Relaxed structures from a DFT study of gaseous Mg(CF3)2; name: bis(trifluoromethyl)magnesium

They can include metastable forms and fragments. An ion may have rearranged or come apart. Learned potentials proposed many of the starting structures.

The neutral form of Mg(CF3)2 (2 C, 6 F and 1 Mg atoms, singlet), relaxed in ωB97X-D3(BJ):
9
pbc="F F F"
Mg 0.012 -0.003 0.001
F -0.317 -2.332 1.793
C -0.454 -2.031 0.466
F -1.741 -2.373 0.151
F 0.33 -2.939 -0.192
F 1.667 2.451 0.019
C 0.459 2.03 -0.466
F 0.502 2.283 -1.809
F -0.458 2.913 0.038

The cation of Mg(CF3)2 (2 C, 6 F and 1 Mg atoms, charge +1, doublet), relaxed in ωB97X-D3(BJ):
9
pbc="F F F"
Mg -0.059 0.377 -0.015
F -0.011 -3.298 1.63
C -0.316 -2.967 0.434
F -0.451 -1.505 0.404
F -1.401 -3.459 -0.028
F 0.773 3.093 0.577
C 0.464 2.365 -0.516
F 1.54 2.391 -1.332
F -0.539 3.003 -1.154

The anion of Mg(CF3)2 (2 C, 6 F and 1 Mg atoms, charge -1, doublet), relaxed in ωB97X-D3(BJ):
9
pbc="F F F"
Mg -0.158 0.334 1.282
F -0.24 -2.755 1.433
C -0.349 -1.737 0.497
F -1.578 -1.991 -0.102
F 0.562 -2.108 -0.477
F 1.679 1.802 -0.673
C 0.33 1.778 -0.337
F -0.296 1.567 -1.554
F 0.051 3.111 -0.069

The neutral form of Mg(CF3) (1 C, 3 F and 1 Mg atoms, doublet), relaxed in ωB97X-D3(BJ):
5
pbc="F F F"
Mg 0.321 -1.109 1.718
F -0.526 -0.675 -1.129
C -0.017 0.056 -0.087
F -0.899 1.091 0.084
F 1.121 0.637 -0.585

The cation of Mg(CF3) (1 C, 3 F and 1 Mg atoms, charge +1, singlet), relaxed in ωB97X-D3(BJ):
5
pbc="F F F"
Mg -0.645 -1.733 0.763
F -0.868 1.087 0.124
C 0.049 0.131 -0.058
F 0.279 0.005 -1.369
F 1.185 0.509 0.539

The anion of Mg(CF3) (1 C, 3 F and 1 Mg atoms, charge -1, singlet), relaxed in ωB97X-D3(BJ):
5
pbc="F F F"
Mg 0.35 -1.202 1.836
F -0.535 -0.641 -1.176
C -0.015 0.054 -0.084
F -0.91 1.117 0.052
F 1.111 0.673 -0.628
